Relaxed point defects in Lu2Ge2O7 (P41212)

Each is one defect in a periodic cell, named by the atoms that it adds and removes. Nearby atoms may have rearranged, and its site needn't be the most stable one. Unless it was free, the lattice is the bulk crystal's, which may come from another functional.

One interstitial Cu atom (CuGe16Lu16O56, charge +1), loosely relaxed in r2SCAN:
89
Lattice="6.7254 6.7254 0 -6.7254 6.7254 0 0 0 12.2353" pbc="T T T"
O 2.177 2.239 0.008
O -4.587 5.691 0.542
O 2.181 5.72 0.516
O -0.455 4.429 0.866
O -0.458 11.148 0.875
Ge 0.689 5.693 1.433
Lu -2.498 5.756 1.389
Lu 4.213 5.768 1.387
O -0.532 6.949 1.463
O 6.259 6.953 1.515
O -2.862 3.618 1.58
Ge 2.659 9.072 1.616
Ge 0.686 12.313 1.56
Lu -0.925 2.416 1.7
Lu -0.864 9.085 1.68
Ge -4.017 9.152 1.729
O -2.782 10.37 1.661
O -2.93 7.812 2.191
O 3.814 7.818 2.178
O 1.153 2.407 2.514
O 1.173 9.12 2.533
O 1.355 5.379 3.051
O 1.364 12.044 3.15
O -2.388 5.539 3.575
O 4.362 5.551 3.581
O -1.098 2.917 3.922
O -1.089 9.633 3.931
Lu 4.317 7.583 4.443
O -3.629 9.554 4.442
Ge -2.368 4.051 4.497
Lu -2.39 7.572 4.458
O 3.104 9.556 4.525
Ge -2.361 10.77 4.477
O -0.25 7.246 4.63
O -0.249 0.529 4.661
Lu 0.956 2.507 4.729
Ge 1.01 6.031 4.671
Lu 0.959 9.223 4.736
Ge -5.724 6.034 4.751
O 2.269 7.167 5.246
O -4.447 7.17 5.273
O 0.983 4.541 5.592
O 0.96 11.256 5.632
O -2.024 4.7 6.115
O -2.064 11.38 6.118
O -2.181 7.704 6.643
O 4.537 7.681 6.61
O 0.449 2.273 6.969
O 0.444 8.99 6.989
Ge -0.686 0.995 7.496
Lu -4.213 7.679 7.514
Lu 2.5 7.68 7.497
O -6.19 6.47 7.579
O 0.524 6.471 7.604
Ge -0.691 7.73 7.563
Ge -2.668 4.352 7.733
O 2.837 9.825 7.711
O 2.835 3.093 7.795
Lu 0.854 4.332 7.78
Ge 4.05 4.362 7.759
Lu 0.863 11.034 7.795
O -3.798 5.623 8.315
O 2.915 5.635 8.306
O -1.182 4.332 8.658
O -1.169 11.08 8.656
O 5.334 8.083 9.099
O -1.347 8.069 9.184
O -4.308 7.878 9.737
O 2.394 7.896 9.698
O 1.092 3.8 10.035
O 1.099 10.535 10.061
Ge 2.425 2.714 10.515
Lu -4.296 5.785 10.528
O 3.651 3.941 10.583
Lu 2.366 5.863 10.557
Ge 2.355 9.378 10.619
O -3.099 3.857 10.655
Ge 5.607 7.415 10.695
O 0.239 12.978 10.73
Lu -0.959 4.219 10.846
O 0.229 6.191 10.777
Ge -1.029 7.409 10.803
Lu -0.952 10.937 10.849
O -2.294 6.265 11.371
O 4.433 6.266 11.364
O -1.034 2.144 11.701
O -1.004 8.902 11.719
Cu -5.798 7.559 12.231
O 2.012 8.721 12.234

One interstitial Cu atom (CuGe16Lu16O56, charge +3), loosely relaxed in r2SCAN:
89
Lattice="6.7254 6.7254 0 -6.7254 6.7254 0 0 0 12.2353" pbc="T T T"
O 1.986 8.659 0.007
O -4.442 8.954 0.091
Cu 0.938 1.107 0.473
O 2.16 5.718 0.529
O -4.68 6.188 0.625
O -0.343 11.107 0.844
O -0.499 4.424 0.891
Lu 4.175 5.819 1.331
Lu -2.493 5.837 1.403
O 6.306 6.968 1.423
O -2.991 3.695 1.532
Ge 0.677 5.669 1.457
O -0.529 6.931 1.496
O -2.717 10.41 1.534
Ge 2.613 9.066 1.612
Ge 0.687 12.267 1.629
Lu -0.837 9.056 1.655
Lu -1.076 2.537 1.809
Ge -3.919 9.275 2.065
O -2.848 7.861 2.249
O 3.841 7.871 2.178
O 1.094 2.248 2.392
O 1.16 9.104 2.564
O 1.324 5.285 3.067
O 1.388 12.031 3.191
O 4.427 5.573 3.503
O -2.404 5.526 3.579
O -1.103 2.958 3.958
O -1.119 9.6 3.956
O -3.72 9.659 4.033
Ge -2.359 10.794 4.398
Lu -2.349 7.521 4.485
Lu 4.306 7.562 4.504
O -0.254 0.529 4.606
Ge -2.401 4.07 4.553
O -0.234 7.212 4.637
O 3.108 9.542 4.56
Ge 1.02 5.994 4.687
Lu 0.916 2.497 4.754
Ge -5.719 6.057 4.795
Lu 0.951 9.209 4.764
O 2.275 7.14 5.242
O -4.455 7.237 5.274
O 1.018 4.51 5.612
O 0.945 11.266 5.647
O 4.483 4.662 6.047
O -2.055 4.771 6.141
O -2.192 7.765 6.638
O 4.546 7.659 6.67
O 0.432 2.283 6.953
O 0.451 8.987 7.002
Lu 2.48 7.668 7.503
Ge -0.677 1.018 7.55
O -6.19 6.479 7.584
O 0.504 6.465 7.589
Lu -4.205 7.673 7.562
Ge -0.7 7.734 7.564
Ge 4.023 4.348 7.739
O 2.85 9.823 7.714
O 2.819 3.072 7.816
Lu 0.852 4.333 7.796
Ge -2.662 4.351 7.761
Lu 0.876 11.029 7.811
O 2.906 5.619 8.317
O -3.788 5.62 8.369
O -1.182 11.043 8.609
O -1.181 4.325 8.684
O -1.281 1.455 9.191
O -1.404 8.029 9.177
O 2.407 7.874 9.688
O -4.375 7.862 9.807
O 1.126 3.811 10.06
O 1.147 10.501 10.061
Lu -4.281 5.762 10.536
Ge 2.435 2.708 10.552
O 3.665 3.936 10.634
Lu 2.377 5.865 10.554
Ge 2.373 9.332 10.635
Ge 5.753 7.346 10.696
O 0.268 12.843 10.687
O -3.053 3.779 10.792
Lu -0.907 4.207 10.849
O 0.225 6.159 10.764
Ge -1.034 7.379 10.785
Lu -0.922 10.872 10.804
O -2.293 6.243 11.395
O 4.45 6.361 11.379
O -0.958 8.864 11.707
O -0.529 2.021 11.789

One interstitial Cu atom (CuGe16Lu16O56, charge -1), loosely relaxed in r2SCAN:
89
Lattice="6.7254 6.7254 0 -6.7254 6.7254 0 0 0 12.2353" pbc="T T T"
Cu 2.701 3.687 0.33
O -4.638 4.753 0.389
O 2.208 5.664 0.471
O -4.575 7.102 0.662
O -0.386 4.429 0.827
O -0.546 11.264 0.874
Ge 0.808 12.491 1.216
Lu -2.72 5.803 1.4
Ge 0.657 5.759 1.365
O -0.552 7.015 1.351
O 6.214 6.984 1.422
Lu 4.309 5.839 1.457
Ge -4.177 8.644 1.552
Ge 2.69 9.215 1.569
Lu -0.851 2.4 1.698
O -2.72 3.644 1.715
Lu -0.911 9.205 1.72
O -2.832 10.404 1.778
O 3.8 7.895 2.203
O -2.769 7.88 2.349
O 1.191 9.206 2.488
O 1.165 2.264 2.586
O -5.231 5.572 2.912
O 1.355 5.488 2.982
O -2.356 5.598 3.586
O 4.31 5.618 3.642
O -1.063 2.959 3.965
O -1.068 9.725 3.961
Lu 4.347 7.663 4.446
Ge -2.335 4.105 4.493
Lu -2.376 7.625 4.528
Ge -2.362 10.826 4.516
O -0.235 0.551 4.608
Ge -5.668 6.09 4.559
Ge 1.026 6.097 4.612
O -0.23 7.319 4.603
O -3.592 9.589 4.649
O 3.127 9.617 4.561
Lu 0.994 2.514 4.737
Lu 0.984 9.279 4.694
O 2.281 7.224 5.225
O -4.444 7.196 5.284
O 0.97 4.605 5.522
O 0.981 11.339 5.51
O 4.732 4.742 6.138
O -2.045 4.803 6.11
O 4.562 7.76 6.644
O -2.173 7.728 6.722
O 0.442 2.316 6.974
O 0.43 9.054 6.964
Lu 2.499 7.765 7.455
Ge -0.683 1.055 7.573
O -6.188 6.529 7.637
O 0.545 6.542 7.605
Lu -4.231 7.741 7.561
Ge -0.675 7.797 7.619
O 2.824 9.915 7.62
O 2.828 3.164 7.678
Ge -2.683 4.445 7.736
Lu 0.859 4.394 7.716
Ge 4.059 4.412 7.75
Lu 0.862 11.112 7.739
O 2.937 5.714 8.261
O -3.813 5.69 8.37
O -1.175 4.407 8.614
O -1.158 11.109 8.643
O -1.311 1.365 9.206
O -1.316 8.099 9.247
O 2.356 7.985 9.622
O -4.406 7.959 9.783
O 1.057 3.925 9.878
O 1.075 10.542 10
O -3.056 3.867 10.522
O 3.613 3.982 10.467
Lu 2.409 5.978 10.484
Ge 2.23 2.773 10.638
Ge 2.353 9.445 10.604
Lu -4.323 5.849 10.654
Lu -0.938 4.264 10.822
O 0.271 6.26 10.821
Ge 5.746 7.442 10.833
Ge -1.014 7.446 10.884
Lu -0.97 10.98 10.851
O 0.262 12.926 10.864
O -2.267 6.263 11.392
O 4.435 6.352 11.362
O -0.802 2.223 11.708
O -1.017 8.966 11.751
O 2.233 8.618 12.18

One interstitial Cu atom (CuGe16Lu16O56, charge -3), loosely relaxed in r2SCAN:
89
Lattice="6.7254 6.7254 0 -6.7254 6.7254 0 0 0 12.2353" pbc="T T T"
O 1.699 9.171 0.068
O -4.441 5.478 0.451
O 2.227 5.725 0.486
O -0.44 4.497 0.928
O -0.394 11.247 0.961
Ge 0.742 12.658 1.281
Lu -2.494 5.729 1.431
Ge 0.733 5.769 1.395
O -0.477 7.032 1.444
Lu 4.206 5.627 1.486
O -2.904 10.201 1.548
O -2.78 3.536 1.631
Ge -4.117 8.84 1.6
Ge 2.635 9.073 1.589
O 6.029 6.978 1.676
Lu -0.852 9.186 1.725
Lu -0.819 2.427 1.75
O 3.649 7.742 2.248
O -2.806 7.763 2.352
O 1.201 9.164 2.616
O 1.211 2.6 2.679
O -5.236 5.602 2.925
O 1.471 5.54 3
O -2.306 5.483 3.625
O 4.335 5.453 3.735
O -1.072 2.848 3.989
O -1.059 9.641 4.019
Lu 4.378 7.552 4.44
Lu -2.335 7.568 4.497
Ge -2.304 4.009 4.563
Ge -5.638 6.035 4.587
O -0.194 7.238 4.646
O 3.156 9.532 4.636
O -0.195 0.498 4.673
Ge 1.077 6.036 4.651
O -3.548 9.502 4.711
Ge -2.3 10.735 4.744
Lu 1.03 2.459 4.787
Lu 1.008 9.202 4.752
O -4.389 7.131 5.261
O 2.327 7.153 5.279
O 0.999 4.533 5.532
O 1.041 11.276 5.52
O -1.913 4.687 6.153
O -1.911 11.303 6.365
O 4.629 7.664 6.637
O -2.088 7.675 6.709
O 0.444 2.264 7.048
O 0.509 9.007 6.98
O 0.602 6.458 7.548
Lu -4.162 7.721 7.508
Lu 2.577 7.686 7.507
Ge -0.643 0.95 7.623
O 2.857 3.146 7.583
O -6.09 6.476 7.636
Ge -0.587 7.735 7.604
O 2.954 9.816 7.658
Lu 0.964 4.334 7.774
Ge -2.57 4.352 7.777
Lu 0.985 11.053 7.771
Ge 4.125 4.286 8.092
O -3.711 5.625 8.266
O 3.031 5.706 8.356
O -1.071 4.332 8.67
O -0.944 11.18 8.709
O 5.33 7.883 9.221
O -1.177 8.087 9.234
O -4.202 7.895 9.608
O 1.989 8.03 9.575
O 1.221 3.984 9.938
O -2.895 10.515 10.038
O 1.281 10.661 10.045
Lu -4.245 5.836 10.516
Ge 2.454 2.728 10.612
O -2.95 3.896 10.559
Lu 2.542 6.086 10.571
Ge 2.542 9.338 10.687
Lu -0.796 4.244 10.866
O 0.334 6.246 10.925
Ge -0.955 7.431 10.877
Lu -0.78 10.888 10.885
Ge 5.444 7.437 10.978
O -6.368 6.519 11.111
O 4.656 5.823 11.432
O -2.216 6.268 11.384
O 3.724 8.009 11.372
O -0.553 2.208 11.765
O -1.101 8.925 11.773
Cu -5.365 8.062 12.159

One interstitial Cu atom (CuGe16Lu16O56, charge -2, atomic moments summing to 0.8 μB), loosely relaxed in r2SCAN:
89
Lattice="6.7254 6.7254 0 -6.7254 6.7254 0 0 0 12.2353" pbc="T T T"
O 1.708 9.187 0.079
O -4.48 5.743 0.539
O 2.241 5.754 0.511
O -0.417 4.47 0.936
O -0.394 11.153 0.956
Lu -2.451 5.75 1.431
Ge 0.748 5.74 1.423
Ge 0.721 12.455 1.427
Lu 4.236 5.658 1.464
O -0.479 6.988 1.472
Ge -4.074 8.917 1.528
O -2.863 10.249 1.546
O -2.807 3.577 1.599
O 6.189 6.967 1.595
Ge 2.657 9.062 1.588
Lu -0.851 2.419 1.745
Lu -0.843 9.122 1.731
O 3.779 7.787 2.209
O -2.831 7.786 2.306
O 1.219 2.492 2.617
O 1.224 9.064 2.617
O -5.3 5.415 3.041
O 1.471 5.494 3.029
O -2.33 5.505 3.622
O 4.366 5.483 3.701
O -1.061 2.883 3.97
O -1.054 9.652 4.003
Lu -2.345 7.583 4.489
Lu 4.374 7.569 4.462
O -0.197 0.508 4.648
Ge -2.304 4.029 4.56
O -0.202 7.243 4.64
O 3.16 9.547 4.622
Ge -5.662 6.021 4.668
Ge 1.068 6.039 4.668
O -3.55 9.523 4.679
Ge -2.301 10.756 4.703
Lu 1.032 2.47 4.757
Lu 1.01 9.21 4.759
O -4.397 7.138 5.261
O 2.323 7.161 5.279
O 1 4.531 5.546
O 1.029 11.264 5.591
O -1.914 4.699 6.154
O -1.959 11.358 6.323
O 4.627 7.681 6.638
O -2.098 7.691 6.691
O 0.46 2.259 7.031
O 0.511 9.002 6.987
O 0.591 6.454 7.542
Lu -4.164 7.715 7.503
Lu 2.569 7.693 7.516
Ge -0.641 0.959 7.619
O 2.858 3.141 7.62
O -6.098 6.472 7.629
Ge -0.597 7.734 7.593
O 2.954 9.822 7.68
Lu 0.948 4.332 7.772
Ge -2.573 4.362 7.777
Lu 0.991 11.042 7.808
Ge 4.12 4.312 8.038
O -3.707 5.637 8.292
O 3.025 5.709 8.37
O -1.079 4.315 8.678
O -0.968 11.136 8.693
O 5.317 7.89 9.209
O -1.211 8.067 9.222
O -4.2 7.897 9.625
O 1.964 8.035 9.583
O 1.208 3.949 9.958
O -2.904 10.539 10.089
O 1.273 10.669 10.07
Ge 2.466 2.739 10.545
Lu -4.265 5.841 10.54
O -2.976 3.912 10.617
Lu 2.548 6.102 10.585
Ge 2.538 9.332 10.692
Lu -0.825 4.246 10.872
O 0.333 6.226 10.913
Ge -0.955 7.413 10.857
Lu -0.79 10.866 10.872
Ge 5.456 7.426 10.957
O -6.36 6.541 11.064
O 4.678 5.819 11.45
O -2.218 6.258 11.39
O 3.725 7.994 11.354
O -0.569 2.207 11.759
O -1.099 8.897 11.772
Cu 1.326 1.452 12.064

One interstitial Cu atom (CuGe16Lu16O56, atomic moments summing to 0.9 μB), loosely relaxed in r2SCAN:
89
Lattice="6.7254 6.7254 0 -6.7254 6.7254 0 0 0 12.2353" pbc="T T T"
Cu 1.99 3.861 0.391
O -4.672 4.849 0.37
O 2.195 5.891 0.512
O -4.554 7.272 0.633
O 0.055 4.287 0.754
O -0.613 11.249 0.93
Ge 0.741 12.533 1.149
Lu 4.257 5.816 1.432
Ge 0.659 5.852 1.434
O -0.677 6.933 1.403
O 6.162 6.989 1.448
O -3.067 10.222 1.363
Lu -2.909 5.849 1.484
Ge 2.746 9.224 1.537
O -2.647 3.676 1.554
Ge -4.115 8.708 1.644
Lu -0.821 2.391 1.713
Lu -0.885 9.168 1.713
O 3.83 7.908 2.193
O -2.741 7.904 2.429
O 1.228 9.2 2.445
O 1.196 2.311 2.619
O -5.148 5.689 2.821
O 1.373 5.506 3.014
O 4.265 5.544 3.598
O -2.4 5.567 3.625
O -1.053 9.745 3.916
O -1.047 2.954 3.964
Lu 4.359 7.627 4.433
Ge -2.316 4.081 4.539
Ge -5.627 6.095 4.504
O 3.146 9.59 4.53
O -0.223 0.524 4.56
O -0.212 7.315 4.588
Lu -2.356 7.595 4.568
Ge -2.33 10.814 4.572
Ge 1.038 6.09 4.656
Lu 1.003 9.27 4.675
O -3.568 9.583 4.654
Lu 1.003 2.505 4.777
O 2.299 7.216 5.235
O -4.44 7.201 5.284
O 1.008 11.337 5.444
O 0.986 4.593 5.549
O -1.995 4.759 6.149
O -1.942 11.458 6.175
O 4.582 7.751 6.634
O -2.162 7.715 6.739
O 0.425 9.05 6.945
O 0.449 2.303 6.995
Lu 2.518 7.757 7.452
Ge -0.674 1.035 7.579
O 0.555 6.536 7.602
Lu -4.222 7.734 7.558
Ge -0.662 7.793 7.63
O 2.827 9.908 7.615
O 2.84 3.162 7.682
Lu 0.863 4.385 7.743
O -6.174 6.516 7.654
Lu 0.862 11.105 7.702
Ge -2.67 4.423 7.77
Ge 4.07 4.406 7.788
O 2.944 5.711 8.271
O -3.797 5.687 8.357
O -1.159 4.382 8.648
O -1.142 11.121 8.668
O -1.306 1.316 9.217
O -1.323 8.093 9.255
O 2.342 7.984 9.614
O -4.385 7.947 9.778
O 1.076 3.92 9.919
O 1.076 10.569 9.981
O -3.064 3.885 10.474
O 3.627 3.953 10.451
Lu 2.407 5.988 10.481
Ge 2.291 2.767 10.623
Lu -4.31 5.859 10.614
Ge 2.352 9.459 10.566
Lu -0.954 4.255 10.837
O 0.259 6.238 10.819
Ge -1.029 7.416 10.882
Ge 5.735 7.431 10.855
Lu -0.963 10.946 10.863
O 0.274 12.933 11.031
O -2.273 6.237 11.441
O 4.435 6.318 11.36
O -0.861 2.217 11.725
O -0.964 8.929 11.764
O 2.23 8.678 12.159

One interstitial Cu atom (CuGe16Lu16O56, charge +2, atomic moments summing to 1 μB), loosely relaxed in r2SCAN:
89
Lattice="6.7254 6.7254 0 -6.7254 6.7254 0 0 0 12.2353" pbc="T T T"
O 1.992 8.677 0.009
O -4.417 8.951 0.1
Cu 0.923 1.031 0.338
O 2.169 5.707 0.53
O -4.656 6.06 0.61
O -0.351 11.099 0.84
O -0.486 4.421 0.892
Lu -2.495 5.814 1.4
Lu 4.196 5.81 1.362
O -2.949 3.671 1.541
Ge 0.682 5.672 1.453
O -0.525 6.935 1.483
O 6.27 6.942 1.47
Ge 2.627 9.071 1.618
O -2.71 10.415 1.61
Ge 0.676 12.278 1.623
Lu -0.844 9.064 1.662
Lu -1.022 2.486 1.784
Ge -3.946 9.243 1.957
O -2.863 7.847 2.23
O 3.829 7.861 2.188
O 1.102 2.311 2.449
O 1.166 9.1 2.56
O 1.332 5.323 3.07
O 1.354 12.008 3.2
O 4.393 5.582 3.542
O -2.409 5.538 3.588
O -1.099 9.62 3.949
O -1.105 2.948 3.955
O -3.687 9.615 4.101
Ge -2.367 10.786 4.406
Ge -2.391 4.07 4.543
Lu -2.373 7.557 4.469
Lu 4.308 7.576 4.491
O -0.253 0.535 4.638
O -0.247 7.229 4.645
O 3.104 9.556 4.558
Lu 0.937 2.506 4.74
Ge 1.013 6.015 4.689
Ge -5.721 6.054 4.793
Lu 0.952 9.227 4.758
O 2.268 7.16 5.247
O -4.452 7.223 5.284
O 1.015 4.524 5.608
O 0.966 11.271 5.663
O 4.551 4.646 6.061
O -2.036 4.743 6.145
O -2.191 7.745 6.639
O 4.54 7.654 6.653
O 0.428 2.284 6.963
O 0.453 8.99 7.004
Ge -0.683 1.011 7.534
Lu 2.487 7.672 7.504
O -6.186 6.482 7.595
O 0.51 6.464 7.586
Lu -4.205 7.681 7.566
Ge -0.697 7.731 7.558
Ge 4.036 4.352 7.737
O 2.851 9.822 7.727
O 2.821 3.085 7.751
Lu 0.86 4.328 7.797
Ge -2.66 4.352 7.765
Lu 0.878 11.035 7.818
O 2.91 5.622 8.311
O -3.786 5.622 8.366
O -1.174 11.056 8.619
O -1.175 4.325 8.685
O -1.344 1.417 9.155
O -1.384 8.032 9.175
O 2.394 7.88 9.695
O -4.334 7.884 9.807
O 1.13 3.799 10.069
O 1.134 10.515 10.069
Ge 2.454 2.716 10.599
O 3.674 3.953 10.59
Lu -4.286 5.777 10.55
Lu 2.379 5.859 10.558
Ge 2.365 9.346 10.635
Ge 5.702 7.37 10.691
O 0.261 12.898 10.696
O -3.065 3.799 10.76
O 0.229 6.164 10.765
Ge -1.03 7.383 10.79
Lu -0.931 10.901 10.826
Lu -0.915 4.201 10.856
O -2.287 6.242 11.389
O 4.443 6.333 11.38
O -0.98 8.874 11.705
O -0.647 2.05 11.76
